Relaxed structures: Fm-3m LiCl(100) on P-6m2 InSe(0001)

8 cells of LiCl(100) on 7 of InSe(0001), with [01-1] along [1-100]; the film is strained by −2.0% and −3.0% in the plane and +1.9% along its normal. The learned potential PET-MAD placed the film on the substrate, for up to three pairs of terminations. DFT then relaxed up to 6 Å on each side of the interface, with the rest of the substrate held and the rest of the film rigid, and the same atoms of each slab alone.

The interface (64 Cl, 56 In, 64 Li and 56 Se atoms), relaxed in r2SCAN+rVV10:
240
Lattice="0 6.9732 0 -14.0909 -3.4866 0 0 0 67.2" pbc="T T F"
Se -14.086 -3.48 7.631
Se -12.073 0.007 7.631
Se -8.047 0.007 7.631
Se -4.021 0.007 7.631
Se -10.06 3.493 7.631
Se -6.034 3.493 7.631
Se -2.008 3.493 7.631
In -14.086 -1.156 8.903
In -10.06 -1.156 8.903
In -6.034 -1.156 8.903
In -12.073 2.331 8.903
In -8.047 2.331 8.903
In -4.021 2.331 8.903
In -2.008 5.817 8.903
In -10.065 -1.162 11.692
In -6.039 -1.162 11.692
In -12.078 2.324 11.692
In -8.052 2.324 11.692
In -4.026 2.324 11.692
In 0 2.324 11.692
In -2.013 5.811 11.692
Se -12.078 0 12.96
Se -8.052 0 12.96
Se -4.026 0 12.96
Se 0 0 12.96
Se -10.065 3.487 12.96
Se -6.039 3.487 12.96
Se -2.013 3.487 12.96
Se -12.078 -2.324 16.081
Se -10.065 1.162 16.081
Se -6.039 1.162 16.081
Se -2.013 1.162 16.081
Se -8.052 4.649 16.081
Se -4.026 4.649 16.081
Se 0 4.649 16.081
In -12.078 0 17.35
In -8.052 0 17.35
In -4.026 0 17.35
In 0 0 17.35
In -10.065 3.487 17.35
In -6.039 3.487 17.35
In -2.013 3.487 17.35
In -12.078 0 20.137
In -8.052 0 20.137
In -4.026 0 20.137
In 0 0 20.137
In -10.065 3.487 20.137
In -6.039 3.487 20.137
In -2.013 3.487 20.137
Se -12.078 -2.324 21.405
Se -10.065 1.162 21.405
Se -6.039 1.162 21.405
Se -2.013 1.162 21.405
Se -8.052 4.649 21.405
Se -4.026 4.649 21.405
Se 0 4.649 21.405
Se -12.078 0 24.527
Se -8.052 0 24.527
Se -4.026 0 24.527
Se 0 0 24.527
Se -10.065 3.487 24.527
Se -6.039 3.487 24.527
Se -2.013 3.487 24.527
In -10.065 -1.162 25.795
In -6.039 -1.162 25.795
In -12.078 2.324 25.795
In -8.052 2.324 25.795
In -4.026 2.324 25.795
In 0 2.324 25.795
In -2.013 5.811 25.795
In -10.065 -1.162 28.583
In -6.039 -1.162 28.583
In -12.078 2.324 28.583
In -8.052 2.324 28.583
In -4.026 2.324 28.583
In 0 2.324 28.583
In -2.013 5.811 28.583
Se -12.078 0 29.85
Se -8.052 0 29.85
Se -4.026 0 29.85
Se 0 0 29.85
Se -10.065 3.487 29.85
Se -6.039 3.487 29.85
Se -2.013 3.487 29.85
Se -12.078 -2.324 32.972
Se -10.065 1.162 32.972
Se -6.039 1.162 32.972
Se -2.013 1.162 32.972
Se -8.052 4.649 32.972
Se -4.026 4.649 32.972
Se 0 4.649 32.972
In -14.088 -3.484 34.241
In -12.081 -0.001 34.238
In -8.051 -0.003 34.238
In -4.023 0 34.239
In -10.063 3.492 34.243
In -6.041 3.491 34.243
In -2.016 3.488 34.241
In -12.091 -0.03 37.033
In -8.056 -0.033 37.035
In -4.022 -0.032 37.032
In -14.084 3.468 37.034
In -10.064 3.475 37.039
In -6.052 3.474 37.039
In -2.032 3.466 37.035
Se -12.07 -2.343 38.311
Se -10.076 1.145 38.274
Se -6.034 1.145 38.276
Se -2.005 1.144 38.288
Se -8.057 4.631 38.321
Se -4.047 4.628 38.309
Se -0.021 4.632 38.283
Cl -13.357 -0.58 41.417
Cl -9.836 -0.584 41.412
Cl -6.311 -0.585 41.413
Cl -2.791 -0.581 41.416
Cl -13.359 2.908 41.413
Cl -9.836 2.917 41.41
Cl -6.31 2.915 41.409
Cl -2.789 2.907 41.413
Li -8.075 4.655 41.536
Li -11.61 -2.316 41.556
Li -11.59 1.17 41.602
Li -8.078 1.17 41.604
Li -4.563 1.167 41.599
Li -1.047 1.169 41.579
Li -4.546 4.654 41.558
Li -1.017 4.655 41.581
Cl -11.597 -2.32 44.029
Li -13.359 -0.578 43.973
Li -9.836 -0.582 43.976
Li -6.315 -0.583 43.973
Li -2.793 -0.579 43.975
Cl -11.595 1.167 44.033
Cl -8.074 1.167 44.032
Cl -4.553 1.166 44.032
Cl -1.03 1.166 44.032
Li -13.36 2.916 43.97
Li -9.835 2.922 43.969
Li -6.315 2.92 43.976
Li -2.79 2.916 43.969
Cl -8.073 4.653 44.026
Cl -4.551 4.652 44.03
Cl -1.026 4.653 44.031
Li -11.598 -2.319 46.598
Cl -13.359 -0.576 46.598
Cl -9.837 -0.576 46.598
Cl -6.314 -0.576 46.598
Cl -2.791 -0.576 46.598
Li -11.598 1.167 46.598
Li -8.075 1.167 46.598
Li -4.553 1.167 46.598
Li -1.03 1.167 46.598
Cl -13.359 2.911 46.598
Cl -9.837 2.911 46.598
Cl -6.314 2.911 46.598
Cl -2.791 2.911 46.598
Li -8.075 4.654 46.598
Li -4.553 4.654 46.598
Li -1.03 4.654 46.598
Cl -11.598 -2.319 49.188
Li -13.359 -0.576 49.188
Li -9.837 -0.576 49.188
Li -6.314 -0.576 49.188
Li -2.791 -0.576 49.188
Cl -11.598 1.167 49.188
Cl -8.075 1.167 49.188
Cl -4.553 1.167 49.188
Cl -1.03 1.167 49.188
Li -13.359 2.911 49.188
Li -9.837 2.911 49.188
Li -6.314 2.911 49.188
Li -2.791 2.911 49.188
Cl -8.075 4.654 49.188
Cl -4.553 4.654 49.188
Cl -1.03 4.654 49.188
Li -11.598 -2.319 51.779
Cl -13.359 -0.576 51.779
Cl -9.837 -0.576 51.779
Cl -6.314 -0.576 51.779
Cl -2.791 -0.576 51.779
Li -11.598 1.167 51.779
Li -8.075 1.167 51.779
Li -4.553 1.167 51.779
Li -1.03 1.167 51.779
Cl -13.359 2.911 51.779
Cl -9.837 2.911 51.779
Cl -6.314 2.911 51.779
Cl -2.791 2.911 51.779
Li -8.075 4.654 51.779
Li -4.553 4.654 51.779
Li -1.03 4.654 51.779
Cl -11.598 -2.319 54.369
Li -13.359 -0.576 54.369
Li -9.837 -0.576 54.369
Li -6.314 -0.576 54.369
Li -2.791 -0.576 54.369
Cl -11.598 1.167 54.369
Cl -8.075 1.167 54.369
Cl -4.553 1.167 54.369
Cl -1.03 1.167 54.369
Li -13.359 2.911 54.369
Li -9.837 2.911 54.369
Li -6.314 2.911 54.369
Li -2.791 2.911 54.369
Cl -8.075 4.654 54.369
Cl -4.553 4.654 54.369
Cl -1.03 4.654 54.369
Cl -13.359 -0.578 56.93
Cl -9.836 -0.578 56.93
Cl -6.313 -0.578 56.93
Cl -2.791 -0.578 56.93
Cl -13.359 2.909 56.93
Cl -9.836 2.909 56.93
Cl -6.313 2.909 56.93
Cl -2.791 2.909 56.93
Li -11.592 -2.316 56.997
Li -11.592 1.171 56.997
Li -8.07 1.171 56.997
Li -4.547 1.171 56.997
Li -1.024 1.171 56.997
Li -8.07 4.658 56.997
Li -4.547 4.658 56.997
Li -1.024 4.658 56.997
Li -13.357 -0.575 59.383
Li -9.835 -0.575 59.383
Li -6.312 -0.575 59.383
Li -2.789 -0.575 59.383
Li -13.357 2.912 59.383
Li -9.835 2.912 59.383
Li -6.312 2.912 59.383
Li -2.789 2.912 59.383
Cl -11.596 -2.322 59.569
Cl -11.596 1.164 59.569
Cl -8.073 1.164 59.569
Cl -4.55 1.164 59.569
Cl -1.027 1.164 59.569
Cl -8.073 4.651 59.569
Cl -4.55 4.651 59.569
Cl -1.027 4.651 59.569

The strained slab of Fm-3m LiCl(100) alone (64 Cl and 64 Li atoms), relaxed in r2SCAN+rVV10:
128
Lattice="0 6.9732 0 -14.0909 -3.4866 0 0 0 32" pbc="T T F"
Cl -13.358 -0.582 6.913
Cl -9.835 -0.579 6.913
Cl -6.311 -0.58 6.913
Cl -2.789 -0.578 6.915
Cl -13.358 2.905 6.915
Cl -9.835 2.908 6.914
Cl -6.314 2.906 6.915
Cl -2.791 2.909 6.912
Li -11.6 -2.318 7.112
Li -11.6 1.171 7.112
Li -8.075 1.165 7.111
Li -4.551 1.167 7.111
Li -1.032 1.168 7.112
Li -8.071 4.652 7.112
Li -4.553 4.652 7.111
Li -1.031 4.65 7.114
Li -13.358 -0.575 9.474
Li -9.836 -0.574 9.466
Li -6.314 -0.574 9.474
Li -2.789 -0.576 9.468
Li -13.358 2.912 9.469
Li -9.836 2.913 9.465
Li -6.314 2.911 9.476
Li -2.794 2.911 9.479
Cl -11.598 -2.32 9.556
Cl -11.596 1.166 9.555
Cl -8.073 1.165 9.555
Cl -4.552 1.166 9.555
Cl -1.029 1.166 9.556
Cl -8.076 4.652 9.556
Cl -4.552 4.652 9.556
Cl -1.028 4.653 9.557
Li -11.598 -2.319 12.116
Cl -13.359 -0.576 12.116
Cl -9.837 -0.576 12.116
Cl -6.314 -0.576 12.116
Cl -2.791 -0.576 12.116
Li -11.598 1.167 12.116
Li -8.075 1.167 12.116
Li -4.553 1.167 12.116
Li -1.03 1.167 12.116
Cl -13.359 2.911 12.116
Cl -9.837 2.911 12.116
Cl -6.314 2.911 12.116
Cl -2.791 2.911 12.116
Li -8.075 4.654 12.116
Li -4.553 4.654 12.116
Li -1.03 4.654 12.116
Cl -11.598 -2.319 14.707
Li -13.359 -0.576 14.707
Li -9.837 -0.576 14.707
Li -6.314 -0.576 14.707
Li -2.791 -0.576 14.707
Cl -11.598 1.167 14.707
Cl -8.075 1.167 14.707
Cl -4.553 1.167 14.707
Cl -1.03 1.167 14.707
Li -13.359 2.911 14.707
Li -9.837 2.911 14.707
Li -6.314 2.911 14.707
Li -2.791 2.911 14.707
Cl -8.075 4.654 14.707
Cl -4.553 4.654 14.707
Cl -1.03 4.654 14.707
Li -11.598 -2.319 17.297
Cl -13.359 -0.576 17.297
Cl -9.837 -0.576 17.297
Cl -6.314 -0.576 17.297
Cl -2.791 -0.576 17.297
Li -11.598 1.167 17.297
Li -8.075 1.167 17.297
Li -4.553 1.167 17.297
Li -1.03 1.167 17.297
Cl -13.359 2.911 17.297
Cl -9.837 2.911 17.297
Cl -6.314 2.911 17.297
Cl -2.791 2.911 17.297
Li -8.075 4.654 17.297
Li -4.553 4.654 17.297
Li -1.03 4.654 17.297
Cl -11.598 -2.319 19.888
Li -13.359 -0.576 19.888
Li -9.837 -0.576 19.888
Li -6.314 -0.576 19.888
Li -2.791 -0.576 19.888
Cl -11.598 1.167 19.888
Cl -8.075 1.167 19.888
Cl -4.553 1.167 19.888
Cl -1.03 1.167 19.888
Li -13.359 2.911 19.888
Li -9.837 2.911 19.888
Li -6.314 2.911 19.888
Li -2.791 2.911 19.888
Cl -8.075 4.654 19.888
Cl -4.553 4.654 19.888
Cl -1.03 4.654 19.888
Cl -13.359 -0.578 22.448
Cl -9.836 -0.578 22.448
Cl -6.313 -0.578 22.448
Cl -2.791 -0.578 22.448
Cl -13.359 2.909 22.448
Cl -9.836 2.909 22.448
Cl -6.313 2.909 22.448
Cl -2.791 2.909 22.448
Li -11.592 -2.316 22.516
Li -11.592 1.171 22.516
Li -8.07 1.171 22.516
Li -4.547 1.171 22.516
Li -1.024 1.171 22.516
Li -8.07 4.658 22.516
Li -4.547 4.658 22.516
Li -1.024 4.658 22.516
Li -13.357 -0.575 24.902
Li -9.835 -0.575 24.902
Li -6.312 -0.575 24.902
Li -2.789 -0.575 24.902
Li -13.357 2.912 24.902
Li -9.835 2.912 24.902
Li -6.312 2.912 24.902
Li -2.789 2.912 24.902
Cl -11.596 -2.322 25.088
Cl -11.596 1.164 25.088
Cl -8.073 1.164 25.088
Cl -4.55 1.164 25.088
Cl -1.027 1.164 25.088
Cl -8.073 4.651 25.088
Cl -4.55 4.651 25.088
Cl -1.027 4.651 25.088
